Relaxed structures from a DFT study of a free-standing (001) film of 6 cation layers cut from polar orthorhombic (Pca21) Hf0.5Zr0.5O2; polar axis c, Hf and Zr in alternate planes, with 2 × (O added as a peroxide) on each face per 26 Å² cell, faces named by its polarization as cut

They can include metastable forms, forms that only their symmetry keeps from distorting, and reference structures, such as a clean host or a free molecule. Many lattices were held, and may come from another functional. Learned potentials proposed many of the starting structures, and made any amorphous part.

A film (6 Hf, 28 O and 6 Zr atoms), relaxed in r2SCAN+rVV10:
40
Lattice="5.0381 0 0 -0.0016 5.2489 0 0 0 29.7" pbc="T T F"
O 1.633 1.787 6.997
O 2.751 2.64 7.071
O 0.455 4.305 7.36
O 4.404 0.07 7.506
Zr 3.878 3.431 8.43
Hf 1.106 0.681 8.589
O 2.501 4.624 9.442
O 2.483 1.964 9.569
O 5.012 2.094 9.681
O 5.02 4.711 10.059
Hf 3.607 0.759 10.88
Zr 1.43 3.349 10.864
O 2.812 2.347 12.026
O 2.293 4.951 11.98
O 4.851 0.901 12.513
O 0.31 3.489 12.583
Zr 3.994 2.473 13.691
Hf 1.098 5.098 13.673
O 2.533 1.079 14.615
O 2.558 3.742 14.631
O 0.04 1.233 15.067
O 0.013 3.896 15.084
Zr 1.475 2.503 16.008
Hf 3.617 5.127 16.025
O 2.829 1.487 17.115
O 2.334 4.074 17.186
O 4.816 0.03 17.717
O 0.291 2.635 17.671
Zr 3.949 1.632 18.834
Hf 1.087 4.222 18.817
O 2.502 0.269 19.637
O 2.493 2.886 20.017
O 5.002 3.018 20.128
O 5.022 0.358 20.254
Hf 3.625 4.302 21.109
Zr 1.358 1.552 21.267
O 1.887 4.917 22.194
O 2.979 0.683 22.331
O 0.239 2.349 22.629
O 4.162 3.206 22.703

A film (6 Hf, 28 O and 6 Zr atoms), relaxed in r2SCAN+rVV10:
40
Lattice="5.0381 0 0 -0.0016 5.2489 0 0 0 30.1" pbc="T T F"
O 2.885 4.895 6.983
O 1.796 0.633 7.134
O 0.466 2.427 7.166
O 4.478 3.466 7.372
Zr 3.701 1.416 7.952
Hf 1.236 4.168 8.322
O 2.504 2.645 8.918
O 5.022 0.501 9.253
O 2.534 0.105 9.651
O 0.294 3.308 10.016
Zr 1.515 1.695 10.577
Hf 4.032 4.599 10.936
O 2.804 3.011 11.449
O 0.059 0.929 11.914
O 2.573 0.55 12.249
O 4.898 3.753 12.694
Zr 3.64 2.151 13.199
Hf 1.115 5.072 13.598
O 2.347 3.469 14.058
O 0.059 1.404 14.563
O 2.589 1.01 14.882
O 0.278 4.229 15.357
Zr 1.525 2.622 15.834
Hf 4.051 0.302 16.239
O 2.818 3.938 16.703
O 0.079 1.869 17.189
O 2.59 1.481 17.535
O 4.886 4.704 17.994
Zr 3.639 3.106 18.491
Hf 1.133 0.761 18.866
O 2.33 4.39 19.372
O 0.107 2.353 19.762
O 2.622 1.945 20.228
O 0.206 5.132 20.59
Zr 1.367 3.526 21.102
Hf 4.046 1.17 21.511
O 2.756 4.784 22.008
O 0.756 1.985 22.447
O 4.72 3.031 22.356
O 3.065 0.454 23.117

A film (6 Hf, 28 O and 6 Zr atoms), relaxed in r2SCAN+rVV10:
40
Lattice="5.0381 0 0 -0.0016 5.2489 0 0 0 30.8" pbc="T T F"
O 0.443 0.266 6.978
O 3.166 1.793 7.656
O 2.091 2.838 7.746
O 0.119 4.598 8.082
Hf 1.417 0.977 8.59
Zr 3.778 3.338 8.997
O 2.607 4.936 9.521
O 5.036 1.763 9.866
O 2.524 2.161 10.343
O 4.752 4.213 10.714
Hf 3.546 0.571 11.239
Zr 1.015 2.926 11.603
O 2.278 4.508 12.127
O 5.002 1.314 12.554
O 2.485 1.681 12.924
O 0.17 3.782 13.37
Hf 1.423 0.118 13.872
Zr 3.94 2.457 14.257
O 2.657 4.037 14.788
O 5.011 0.871 15.201
O 2.488 1.228 15.566
O 4.8 3.345 15.99
Hf 3.529 4.895 16.533
Zr 1.037 2.03 16.882
O 2.317 3.576 17.49
O 4.971 0.479 17.827
O 2.461 0.76 18.23
O 0.075 3.05 18.528
Hf 1.324 4.456 19.263
Zr 3.89 1.706 19.398
O 2.574 3.088 20.104
O 0.418 0.778 20.396
O 2.938 0.617 21.006
O 0.265 3.518 21.055
Zr 1.572 2.063 21.765
Hf 4.303 4.868 22.146
O 2.855 3.376 22.719
O 4.97 1.48 23.007
O 1.015 0.446 23.07
O 3.565 4.031 23.822

A film (6 Hf, 28 O and 6 Zr atoms), relaxed in r2SCAN+rVV10:
40
Lattice="5.0381 0 0 -0.0016 5.2489 0 0 0 30.9" pbc="T T F"
O 3.875 2.971 7.009
O 2.363 0.197 7.76
O 1.284 1.235 7.768
O 4.678 3.447 8.138
Zr 3.103 2.047 8.632
Hf 0.818 4.85 9.082
O 4.352 0.856 9.672
O 2.262 3.501 9.865
O 1.908 0.889 10.424
O 4.94 3.835 10.753
Hf 3.429 5.095 11.358
Zr 1.133 2.479 11.612
O 4.764 1.061 12.322
O 2.599 3.595 12.513
O 2.342 0.897 13.039
O 0.192 3.405 13.387
Zr 3.872 1.972 14.014
Hf 1.472 4.681 14.291
O 2.724 3.287 15.032
O 0.266 0.996 15.185
O 2.801 0.721 15.664
O 0.46 3.822 16.029
Zr 1.717 2.259 16.631
Hf 4.245 5.117 16.938
O 2.963 3.592 17.549
O 0.249 1.433 17.885
O 2.776 1.113 18.313
O 0.09 4.257 18.69
Zr 3.847 2.696 19.265
Hf 1.34 0.313 19.599
O 2.566 3.993 20.169
O 0.337 1.911 20.491
O 2.844 1.536 20.999
O 0.386 4.675 21.313
Zr 1.579 3.093 21.86
Hf 4.251 0.721 22.261
O 2.936 4.359 22.791
O 4.929 2.581 23.102
O 0.965 1.535 23.188
O 3.311 0.01 23.891
